Relaxed structures from a DFT study of these cases:
- the reaction C5H13O3Si* + H* → C5H14O3Si at a full inhibitor layer of trimethoxy(propyl)silane (bound by Si(nPr)(OMe)3 + H* → SiC5H13O2* + CH4O; 1.8 per nm²) on TiN(111), with a full layer of O in the places of the next N, and H on one O in three
- the reaction C5H13O2Si* + H* → C3H8 + C2H6O2Si* at a full inhibitor layer of trimethoxy(propyl)silane (bound by Si(nPr)(OMe)3 + H* → SiC5H13O2* + CH4O; 1.8 per nm²) on TiN(111), with a full layer of O in the places of the next N, and H on one O in three

They can include metastable forms and reference structures, such as a clean host or a free molecule. Learned potentials proposed many of the starting structures, and made any amorphous part.

A slab (C10H29N63O45Si2Ti84), relaxed in r2SCAN+rVV10 with the first 84 atoms held:
233
Lattice="13.6884 0 0 -6.8442 11.8545 0 0 0 30" pbc="T T F"
O 4.563 0 6
O 1.629 0.565 6
O 12.385 1.129 6
O 9.452 1.694 6
O 6.518 2.258 6
O 3.585 2.823 6
O 0.652 3.387 6
O -2.281 3.952 6
O 8.474 4.516 6
O 5.541 5.081 6
O 2.607 5.645 6
O -0.326 6.21 6
O -3.259 6.774 6
O 7.496 7.339 6
O 4.563 7.903 6
O 1.63 8.467 6
O -1.304 9.032 6
O -4.237 9.597 6
O 6.518 10.161 6
O 3.585 10.726 6
O 0.652 11.29 6
Ti 9.126 0 6.95
Ti 6.192 0.565 6.95
Ti 3.259 1.129 6.95
Ti 0.326 1.694 6.95
Ti 11.081 2.258 6.95
Ti 8.148 2.823 6.95
Ti 5.215 3.387 6.95
Ti 2.281 3.952 6.95
Ti -0.652 4.516 6.95
Ti 10.103 5.081 6.95
Ti 7.17 5.645 6.95
Ti 4.237 6.21 6.95
Ti 1.304 6.774 6.95
Ti -1.63 7.339 6.95
Ti -4.563 7.903 6.95
Ti 6.192 8.467 6.95
Ti 3.259 9.032 6.95
Ti 0.326 9.597 6.95
Ti -2.607 10.161 6.95
Ti -5.541 10.726 6.95
Ti 5.215 11.29 6.95
N 0 0 8.169
N 10.755 0.565 8.169
N 7.822 1.129 8.169
N 4.889 1.694 8.169
N 1.956 2.258 8.169
N -0.978 2.823 8.169
N 9.777 3.387 8.169
N 6.844 3.952 8.169
N 3.911 4.516 8.169
N 0.978 5.081 8.169
N -1.956 5.645 8.169
N 8.8 6.21 8.169
N 5.866 6.774 8.169
N 2.933 7.339 8.169
N 0 7.903 8.169
N -2.933 8.467 8.169
N 7.822 9.032 8.169
N 4.889 9.597 8.169
N 1.956 10.161 8.169
N -0.978 10.726 8.169
N -3.911 11.29 8.169
Ti 4.563 0 9.389
Ti 1.629 0.565 9.389
Ti 12.385 1.129 9.389
Ti 9.452 1.694 9.389
Ti 6.518 2.258 9.389
Ti 3.585 2.823 9.389
Ti 0.652 3.387 9.389
Ti -2.281 3.952 9.389
Ti 8.474 4.516 9.389
Ti 5.541 5.081 9.389
Ti 2.607 5.645 9.389
Ti -0.326 6.21 9.389
Ti -3.259 6.774 9.389
Ti 7.496 7.339 9.389
Ti 4.563 7.903 9.389
Ti 1.63 8.467 9.389
Ti -1.304 9.032 9.389
Ti -4.237 9.597 9.389
Ti 6.518 10.161 9.389
Ti 3.585 10.726 9.389
Ti 0.652 11.29 9.389
N 6.199 0.565 10.611
N 3.265 1.124 10.617
N 0.322 1.697 10.613
N 11.083 2.256 10.613
N 8.152 2.822 10.613
N 5.217 3.386 10.611
N 2.284 3.944 10.613
N -0.646 4.519 10.611
N 10.107 5.078 10.616
N 7.172 5.648 10.609
N 4.24 6.204 10.613
N 1.309 6.777 10.618
N -1.627 7.341 10.614
N 9.124 7.896 10.61
N 6.196 8.47 10.609
N 3.265 9.03 10.615
N 0.325 9.597 10.607
N -2.603 10.157 10.61
N -5.538 10.729 10.618
N 5.216 11.29 10.61
N 2.28 11.849 10.611
Ti 10.746 0.57 11.825
Ti 7.84 1.132 11.828
Ti 4.903 1.686 11.837
Ti 1.955 2.238 11.83
Ti -0.985 2.836 11.841
Ti 9.783 3.384 11.844
Ti 6.859 3.953 11.824
Ti 3.907 4.51 11.847
Ti 1.002 5.078 11.824
Ti -1.954 5.641 11.829
Ti 8.801 6.203 11.847
Ti 5.878 6.788 11.839
Ti 2.949 7.333 11.825
Ti 0.007 7.912 11.831
Ti -2.948 8.468 11.837
Ti 7.838 9.028 11.827
Ti 4.907 9.594 11.847
Ti 1.948 10.148 11.828
Ti -0.969 10.735 11.838
Ti -6.842 11.853 11.833
Ti -3.899 11.277 11.852
N 1.629 0.572 13.068
N 12.399 1.113 13.065
N 9.453 1.694 13.066
N 6.511 2.25 13.06
N 3.588 2.833 13.07
N 0.661 3.386 13.074
N -2.268 3.943 13.061
N 8.48 4.531 13.061
N 5.526 5.08 13.053
N 2.604 5.643 13.066
N -0.311 6.207 13.057
N -3.243 6.778 13.061
N 7.497 7.344 13.076
N 4.554 7.894 13.051
N 1.63 8.466 13.061
N -1.283 9.017 13.063
N -4.232 9.608 13.061
N 6.51 10.152 13.066
N 3.597 10.705 13.051
N 0.657 11.285 13.072
N -2.292 11.853 13.069
Ti 11.119 2.211 14.235
Ti 8.113 2.852 14.182
Ti 10.163 5.08 14.203
Ti 7.113 5.615 14.238
Ti -4.522 7.938 14.197
Ti -2.55 10.115 14.234
Ti -5.582 10.754 14.187
Ti 2.323 11.82 14.224
Ti 6.131 0.524 14.263
Ti 3.283 1.204 14.262
Ti 0.331 1.696 14.327
Ti 5.219 3.385 14.327
Ti 2.27 3.972 14.323
Ti -0.661 4.505 14.298
Ti 4.269 6.17 14.253
Ti 1.252 6.75 14.25
Ti -1.644 7.342 14.324
Ti 6.123 8.426 14.252
Ti 3.273 9.076 14.252
Ti 0.353 9.586 14.339
Ti 5.212 11.299 14.332
O 10.759 0.556 15.262
O 4.907 1.694 15.263
O 1.954 2.248 15.266
O -0.971 2.819 15.252
O 6.857 3.94 15.253
O 3.915 4.52 15.261
O 0.985 5.092 15.261
O -1.947 5.649 15.268
O 8.808 6.214 15.334
O 5.863 6.766 15.268
O 0.019 7.893 15.256
O -2.935 8.469 15.265
O 4.888 9.59 15.252
O 1.969 10.137 15.258
O -0.96 10.71 15.254
O -3.893 11.28 15.347
O -6.839 11.848 15.271
O 7.829 1.124 15.351
O 9.763 3.383 15.491
O 7.818 9.04 15.476
H 8.043 1.279 16.3
H 8.817 6.284 16.309
H -4.042 11.06 16.293
Si 7.893 9.05 17.146
Si 9.689 3.443 17.155
H -1.762 4.304 17.285
H 5.67 8.16 17.312
H 12.22 1.735 17.433
H 1.626 0.607 17.474
H 6.89 5.509 17.497
H -2.924 7.145 17.533
O 8.915 2.037 17.558
O 8.801 7.77 17.588
O -4.971 10.412 17.584
O 8.788 4.71 17.652
H 5.662 9.813 17.836
H 0.439 3.221 17.879
C 11.343 3.654 17.948
H 6.926 3.783 17.868
C 6.225 8.877 17.925
C 7.419 4.737 18.058
H -6.618 11.596 18.114
C -5.529 11.628 18.106
C -3.589 7.717 18.181
C 12.167 2.408 18.293
H -3.177 8.719 18.309
C -0.115 2.807 18.724
C 8.766 1.611 18.913
H 11.179 4.245 18.858
H 9.223 0.628 19.025
H 11.673 1.851 19.097
H 0.448 1.961 19.121
H 7.38 4.975 19.124
H -3.673 7.219 19.148
H -5.154 11.772 19.12
H 7.704 1.549 19.156
H 6.743 7.405 19.411
C 6.264 8.387 19.38
H -0.152 3.571 19.506
H 9.246 2.308 19.605
H 5.236 8.239 19.726
H 8.041 9.439 20.068
C 6.987 9.325 20.338
H 6.536 10.321 20.333
H 6.95 8.949 21.362

A molecule (C5H14O3Si), relaxed in r2SCAN+rVV10:
23
C5H14O3Si
H -1.806 1.271 -2.531
O -1.919 0.558 -1.901
Si -0.766 0.433 -0.746
C 1.291 -3.03 0.556
C 0.836 -1.577 0.508
C -0.134 -1.301 -0.647
H 1.982 -3.21 1.382
H 0.437 -3.699 0.681
H 1.796 -3.312 -0.371
H 0.356 -1.309 1.453
H 1.713 -0.927 0.419
H 0.34 -1.548 -1.604
H -1.001 -1.966 -0.565
C -2.011 1.998 1.031
O -1.362 0.771 0.739
H -2.253 2.011 2.093
H -1.366 2.855 0.807
H -2.936 2.098 0.456
C 1.4 1.989 -0.313
O 0.354 1.556 -1.167
H 2.324 1.449 -0.537
H 1.571 3.053 -0.482
H 1.153 1.837 0.743
